Relaxed crystal structures

EuAg2SnSe4 (I222), relaxed in r2SCAN+rVV10:
{"group": "I222", "cell": {"a": 7.208, "b": 7.323, "c": 7.858}, "sites": [["Ag", "4i", 0, 0, 0.3137], ["Eu", "2b", 0.5, 0, 0], ["Sn", "2d", 0, 0.5, 0], ["Se", "8k", 0.2048, 0.2981, 0.1833]]}

Li2SnSiSe4 (I-42m), relaxed in r2SCAN+rVV10:
{"group": "I-42m", "cell": {"a": 6.786, "c": 7.839}, "sites": [["Li", "4d", 0, 0.5, 0.25], ["Sn", "2b", 0, 0, 0.5], ["Si", "2a", 0, 0, 0], ["Se", "8i", 0.1953, 0.1953, 0.1642]]}

BaSr2SnSe4 (R-3m), relaxed in r2SCAN+rVV10:
{"group": "R-3m", "cell": {"a": 4.448, "c": 43.531}, "sites": [["Sn", "3a", 0, 0, 0], ["Ba", "3b", 0, 0, 0.5], ["Sr", "6c", 0, 0, 0.2535], ["Se", "6c", 0, 0, 0.1208], ["Se", "6c", 0, 0, 0.3724]]}

Ba2SrSnSe4 (R-3m), relaxed in r2SCAN+rVV10:
{"group": "R-3m", "cell": {"a": 4.51, "c": 44.142}, "sites": [["Sn", "3a", 0, 0, 0], ["Sr", "3b", 0, 0, 0.5], ["Ba", "6c", 0, 0, 0.2513], ["Se", "6c", 0, 0, 0.1267], ["Se", "6c", 0, 0, 0.3712]]}

Ba2SrSnSe4 (P2/m), relaxed in r2SCAN+rVV10:
{"group": "P2/m", "cell": {"a": 7.795, "b": 4.507, "c": 7.82, "beta": 109.43}, "sites": [["Sn", "1a", 0, 0, 0], ["Ba", "1g", 0.5, 0, 0.5], ["Ba", "1e", 0.5, 0.5, 0], ["Sr", "1f", 0, 0.5, 0.5], ["Se", "2m", 0.234, 0, 0.7469], ["Se", "2n", 0.2327, 0.5, 0.2423]]}

Sr2CaSnSe4 (Cmmm), relaxed in r2SCAN+rVV10:
{"group": "Cmmm", "cell": {"a": 8.669, "b": 12.238, "c": 4.321}, "sites": [["Ca", "2a", 0, 0, 0], ["Sr", "4f", 0.25, 0.25, 0.5], ["Sn", "2b", 0.5, 0, 0], ["Se", "4h", 0.2449, 0, 0.5], ["Se", "4i", 0, 0.2473, 0]]}

Sr2CaSnSe4 (Cmmm), relaxed in r2SCAN:
{"group": "Cmmm", "cell": {"a": 8.711, "b": 12.299, "c": 4.343}, "sites": [["Ca", "2a", 0, 0, 0], ["Sr", "4f", 0.25, 0.25, 0.5], ["Sn", "2b", 0.5, 0, 0], ["Se", "4h", 0.2448, 0, 0.5], ["Se", "4i", 0, 0.2473, 0]]}

Ag2SnSiSe4 (I222), relaxed in r2SCAN+rVV10:
{"group": "I222", "cell": {"a": 7.083, "b": 7.365, "c": 7.389}, "sites": [["Ag", "4i", 0, 0, 0.3002], ["Sn", "2b", 0.5, 0, 0], ["Si", "2d", 0, 0.5, 0], ["Se", "8k", 0.1855, 0.3182, 0.1757]]}

Ag2SnGeSe4 (I222), relaxed in r2SCAN+rVV10:
{"group": "I222", "cell": {"a": 7.116, "b": 7.452, "c": 7.404}, "sites": [["Ag", "4i", 0, 0, 0.3012], ["Sn", "2b", 0.5, 0, 0], ["Ge", "2d", 0, 0.5, 0], ["Se", "8k", 0.1921, 0.3147, 0.1824]]}
